Relaxed surfaces of CoCr2O4 (Fd-3m)

Miller indices refer to the conventional cell with roughly a = 8.3 Å. A slab's termination, or an adsorbate's site, needn't be the most stable one. Unless it was free, the lattice is the bulk crystal's, which may come from another functional.

A (100) slab (12 Co, 24 Cr and 48 O atoms, net moment 36 μB), relaxed in r2SCAN:
84
Lattice="8.315 0 0 0 8.315 0 0 0 26.7525" pbc="T T F"
Co 7.276 1.039 7.689
O 2.191 0.149 8.171
O 4.045 1.93 8.171
O 0.166 2.258 8.217
O 6.384 4.268 8.168
O 8.167 6.126 8.168
O 6.07 8.136 8.217
Cr 2.17 2.088 8.293
O 1.943 4.023 8.323
Cr 0.01 4.254 8.294
Cr 6.226 6.139 8.294
O 4.293 6.37 8.323
Cr 4.066 8.306 8.293
Co 5.193 3.123 9.101
Co 1.044 7.271 9.101
O 1.979 2.175 10.194
O 0.096 4.06 10.194
Cr 2.097 4.175 10.238
Cr 4.139 6.219 10.238
O 6.14 6.333 10.194
O 4.257 8.218 10.194
O 8.223 0.093 10.346
O 6.328 1.985 10.346
Cr 8.313 2.08 10.268
O 4.076 4.239 10.349
O 2.16 6.154 10.349
Cr 6.238 8.314 10.268
Co 3.118 1.039 11.324
Co 7.276 5.197 11.323
O 6.329 0.093 12.23
O 8.222 1.986 12.23
O 2.178 4.257 12.249
O 4.058 6.136 12.249
Cr 6.232 2.083 12.328
Cr 4.158 4.157 12.327
Cr 2.078 6.237 12.327
Cr 0.005 8.311 12.328
O 4.256 2.173 12.434
O 6.145 4.062 12.439
O 0.091 6.332 12.439
O 1.98 8.221 12.434
Co 1.052 3.118 13.376
Co 5.185 7.276 13.376
O 6.145 2.174 14.314
O 4.256 4.063 14.319
O 1.98 6.33 14.319
O 0.091 8.219 14.314
Cr 4.158 2.08 14.425
Cr 6.232 4.154 14.424
Cr 0.005 6.24 14.424
Cr 2.078 8.314 14.425
O 4.058 0.1 14.503
O 2.178 1.979 14.503
O 8.222 4.25 14.523
O 6.329 6.144 14.523
Co 7.276 1.039 15.43
Co 3.118 5.197 15.429
O 2.16 0.082 16.404
O 4.076 1.997 16.404
O 6.328 4.251 16.407
O 8.223 6.143 16.407
Cr 4.139 0.017 16.514
Cr 2.097 2.061 16.514
Cr 8.313 4.156 16.485
Cr 6.238 6.238 16.485
O 0.096 2.176 16.558
O 1.979 4.061 16.559
O 4.257 6.333 16.559
O 6.14 8.218 16.558
Co 5.193 3.113 17.652
Co 1.044 7.281 17.652
O 1.943 2.213 18.43
O 4.293 8.181 18.43
Cr 6.226 0.097 18.459
Cr 0.01 1.982 18.459
O 0.166 3.978 18.535
Cr 2.17 4.148 18.46
Cr 4.066 6.246 18.46
O 6.07 6.416 18.535
O 8.167 0.111 18.584
O 6.384 1.968 18.584
O 4.045 4.306 18.581
O 2.191 6.088 18.581
Co 7.276 5.197 19.063

A (100) slab (6 Co, 12 Cr and 24 O atoms, net moment 18 μB), relaxed in r2SCAN with the first 14 atoms held:
42
Lattice="5.8796 0 0 0 5.8796 0 0 0 25.8079" pbc="T T F"
Co 1.47 2.94 11.297
O 4.41 1.336 12.242
O 4.41 4.544 12.242
Cr 0 0 12.337
Cr 2.94 0 12.337
O 1.47 1.336 12.432
O 1.47 4.544 12.432
Co 4.41 2.94 13.376
O 0.134 0 14.321
O 2.806 0 14.321
Cr 1.47 1.47 14.416
Cr 1.47 4.41 14.416
O 0.134 2.94 14.51
O 2.806 2.94 14.51
Co 4.41 0 7.608
O 1.47 1.648 8.145
O 1.47 4.231 8.145
O 4.41 1.693 8.227
O 4.41 4.187 8.227
Cr 0.075 2.94 8.267
Cr 2.865 2.94 8.267
Co 1.47 0 9.134
O 3.083 2.94 10.174
O 5.736 2.94 10.174
O 3.074 0 10.349
O 5.745 0 10.349
Cr 4.41 1.461 10.273
Cr 4.41 4.418 10.273
Co 4.41 0 15.438
O 1.47 1.582 16.399
O 1.47 4.298 16.399
O 4.41 1.611 16.531
Cr 0.02 2.94 16.521
Cr 2.92 2.94 16.521
O 4.41 4.269 16.531
Co 1.47 0 17.664
Cr 4.41 1.436 18.427
O 3.169 2.94 18.424
O 5.651 2.94 18.424
Cr 4.41 4.444 18.427
O 3.114 0 18.528
O 5.706 0 18.528

A (311) slab (10 Co, 20 Cr and 40 O atoms, net moment 30 μB), relaxed in r2SCAN with the first 24 atoms held:
70
Lattice="5.8796 0 0 -2.9398 9.7502 0 0 0 26.8153" pbc="T T F"
Cr 1.47 4.875 11.613
O 1.47 1.491 12.211
O 0.134 6.245 12.154
O 2.806 6.245 12.154
O 4.41 1.41 12.383
Co -1.47 9.307 12.553
Cr 0 2.659 12.867
Cr 2.94 2.659 12.867
Cr 1.47 7.534 12.867
Co -1.47 5.761 13.18
O 1.47 3.908 13.35
O 4.41 3.827 13.522
O 0.134 8.823 13.579
O 2.806 8.823 13.579
Cr 4.41 0.443 14.12
O -0.134 1.813 14.661
O 3.074 1.813 14.661
O 1.47 6.81 14.718
O -1.47 6.729 14.89
Co 1.47 4.875 15.06
Cr 4.41 3.102 15.374
Cr 0 7.977 15.374
Cr 2.94 7.977 15.374
Co 1.47 1.33 15.687
O 2.891 5.645 7.063
O 4.428 0.616 7.288
O 1.488 0.575 7.433
Co 1.422 8.589 7.797
Cr -0.017 1.723 7.929
Cr 2.993 1.715 7.928
Cr -1.686 6.548 7.886
O 4.432 2.941 8.336
Co 1.932 4.78 8.294
O 1.49 2.957 8.495
O -0.191 7.861 8.494
O 3.051 7.97 8.58
Cr -1.457 9.304 9.078
O 0.156 0.928 9.667
O 2.817 0.923 9.667
O -1.477 5.906 9.705
O 1.476 5.843 9.873
Co 4.411 3.941 9.96
Cr -0.006 7.071 10.341
Cr 1.481 2.23 10.377
Cr 2.938 7.097 10.392
Co 4.424 0.44 10.695
O -1.46 8.326 10.841
O 1.463 8.254 11.005
O 0.137 3.505 11.063
O 2.813 3.509 11.071
O 1.481 9.227 15.853
O -1.467 9.138 16.02
O -0.142 4.39 16.053
O 3.08 4.39 16.057
Cr -1.492 5.753 16.641
O 4.435 2.381 17.228
O -0.158 7.14 17.166
O 3.083 7.167 17.189
O 1.46 2.3 17.38
Co 4.541 0.443 17.633
Cr 0.013 3.634 17.817
Cr -1.458 8.514 17.839
Co 1.46 6.496 17.924
Cr 2.956 3.588 17.971
O -1.439 4.78 18.308
O 1.455 4.735 18.372
O -0.046 9.615 18.483
O 0.286 0.03 18.561
Cr 1.794 1.263 18.938
O 2.731 2.594 19.563

A (111) slab (12 Co, 24 Cr and 48 O atoms, net moment 36 μB), relaxed in r2SCAN:
84
Lattice="5.8796 0 0 0 10.1837 0 0 0 28.682" pbc="T T F"
Cr 4.41 2.561 7.211
Co 1.47 4.256 8.24
O 3.069 3.301 8.335
O 5.751 3.301 8.335
Co 4.41 9.297 8.264
O 4.41 0.947 8.359
O 1.47 6.012 8.506
O 0.067 8.446 8.518
O 2.873 8.446 8.518
O 1.47 0.853 8.56
O 4.41 5.916 8.567
Cr 0 6.783 9.496
Cr 2.939 6.783 9.496
Cr 1.47 9.32 9.499
Cr 0.025 1.665 9.551
Cr 2.914 1.665 9.551
Cr 4.41 4.28 9.561
O 4.41 2.531 10.556
O 1.47 7.636 10.572
O 0.136 0.081 10.695
O 2.803 0.081 10.695
O 1.47 2.395 10.677
O 3.082 5.157 10.698
O 5.737 5.157 10.698
O 4.41 7.468 10.695
Co 1.47 4.257 11.346
Co 4.41 9.314 11.332
Cr 4.41 5.95 11.945
Cr 1.47 0.839 11.951
Co 4.41 2.546 12.527
Co 1.47 7.637 12.52
O 0.134 1.621 13.194
O 2.805 1.621 13.194
O 4.41 4.395 13.198
O 3.072 6.712 13.198
O 5.748 6.712 13.198
O 1.47 9.49 13.196
O 1.47 4.242 13.305
O 4.41 9.335 13.303
Cr 1.47 2.546 14.341
Cr 2.942 5.093 14.341
Cr 5.878 5.093 14.341
Cr 4.41 7.638 14.341
Cr 2.942 10.183 14.341
Cr 5.878 10.183 14.341
O 1.47 0.85 15.377
O 4.41 5.94 15.379
O 4.41 0.697 15.484
O 0.134 3.471 15.488
O 2.805 3.471 15.488
O 1.47 5.786 15.486
O 3.072 8.564 15.484
O 5.748 8.564 15.484
Co 4.41 2.546 16.154
Co 1.47 7.639 16.162
Cr 1.47 4.253 16.731
Cr 4.41 9.326 16.737
Co 1.47 0.835 17.336
Co 4.41 5.961 17.35
O 1.47 2.697 18.005
O 0.136 5.011 17.987
O 2.803 5.011 17.987
O 4.41 7.808 17.987
O 3.082 10.119 17.984
O 5.737 10.119 17.984
O 4.41 2.561 18.126
O 1.47 7.64 18.11
Cr 4.41 0.812 19.121
Cr 0.025 3.426 19.131
Cr 2.914 3.426 19.131
Cr 1.47 5.955 19.183
Cr 0 8.493 19.186
Cr 2.939 8.493 19.186
O 1.47 4.239 20.122
O 4.41 9.36 20.115
O 0.067 6.83 20.164
O 2.873 6.83 20.164
O 1.47 9.264 20.176
O 3.069 1.791 20.347
O 5.751 1.791 20.347
O 4.41 4.145 20.323
Co 1.47 0.836 20.442
Co 4.41 5.979 20.418
Cr 4.41 2.531 21.471

A (310) slab (16 Co, 32 Cr and 64 O atoms, net moment 48 μB), relaxed in r2SCAN with the first 42 atoms held:
112
Lattice="8.315 0 0 0 13.1471 0 0 0 24.3202" pbc="T T F"
Cr 4.157 2.629 10.547
O 2.174 2.749 10.487
Cr 0 9.203 10.547
O 1.984 9.323 10.487
O 6.141 2.51 10.607
O 6.331 9.083 10.607
O 4.063 4.542 11.084
O 0.095 11.115 11.084
Co 1.039 1.315 11.204
Cr 2.079 4.602 11.204
Co 3.118 7.888 11.204
Cr 2.079 11.175 11.204
O 0.095 4.661 11.324
O 4.063 11.235 11.324
O 6.141 0.12 11.801
O 6.331 6.693 11.801
Cr 4.157 0 11.861
O 1.984 6.454 11.921
Cr 0 6.574 11.861
O 2.174 13.027 11.921
O 4.252 1.912 12.399
O 8.22 8.486 12.399
Cr 6.236 1.972 12.519
Co 5.197 5.259 12.519
Cr 6.236 8.546 12.519
Co 7.276 11.832 12.519
O 8.22 2.032 12.639
O 4.252 8.606 12.639
O 1.984 4.064 13.116
O 2.174 10.638 13.116
O 6.331 3.824 13.236
Cr 0 3.944 13.176
O 6.141 10.398 13.236
Cr 4.157 10.518 13.176
O 0.095 5.856 13.714
O 4.063 12.43 13.714
Co 3.118 2.629 13.833
Cr 2.079 5.916 13.833
Co 1.039 9.203 13.833
Cr 2.079 12.49 13.833
O 4.063 5.976 13.953
O 0.095 12.55 13.953
O 8.135 6.561 7.057
O 4.338 13.134 7.057
O 4.393 6.025 7.386
Cr 6.354 6.099 7.385
O 8.08 12.598 7.386
Cr 6.118 12.673 7.385
Co 4.55 1.848 7.538
Co 7.922 8.422 7.538
O 1.937 1.467 7.914
O 2.221 8.041 7.914
Cr 0.045 1.31 8.008
O 6.374 1.283 8.036
Cr 4.113 7.884 8.008
O 6.099 7.856 8.036
O 0.118 3.187 8.477
Co 1.108 6.561 8.504
O 4.039 9.761 8.477
Co 3.05 13.134 8.504
Cr 2.002 3.23 8.639
O 4.02 3.304 8.644
Cr 2.156 9.803 8.639
O 0.137 9.878 8.644
O 6.181 5.382 9.149
O 6.292 11.956 9.149
Cr 4.169 5.235 9.159
Cr 8.303 11.809 9.159
O 2.18 5.125 9.27
O 1.978 11.699 9.27
O 8.221 0.569 9.776
O 4.252 7.142 9.776
Cr 6.239 0.667 9.932
Co 7.314 3.916 9.85
Cr 6.234 7.241 9.932
Co 5.158 10.49 9.85
O 4.252 0.712 10.02
O 8.221 7.286 10.02
O 6.322 1.451 14.432
O 6.15 8.025 14.432
O 1.986 1.185 14.546
Cr 8.281 1.319 14.519
O 2.171 7.758 14.546
Cr 4.191 7.892 14.519
O 8.228 3.236 15.045
O 4.245 9.81 15.045
Cr 6.252 3.346 15.241
Co 7.253 6.543 15.175
Cr 6.22 9.919 15.241
Co 5.219 13.116 15.175
O 4.233 3.36 15.266
O 8.24 9.934 15.266
O 6.089 5.182 15.741
Cr 4.231 5.328 15.742
O 6.383 11.755 15.741
Cr 8.241 11.901 15.742
O 2.199 5.366 15.773
O 1.959 11.94 15.773
Co 1.302 3.74 16.249
Co 2.856 10.314 16.249
O 0.148 0.57 16.307
O 4.009 7.144 16.307
Cr 2.074 0.697 16.398
Cr 2.084 7.27 16.398
O 4.003 0.588 16.53
O 0.154 7.161 16.53
Cr 4.261 2.353 16.888
Cr 8.212 8.926 16.888
O 5.94 2.772 17.028
O 6.532 9.346 17.028
O 2.301 2.457 17.132
O 1.856 9.03 17.132
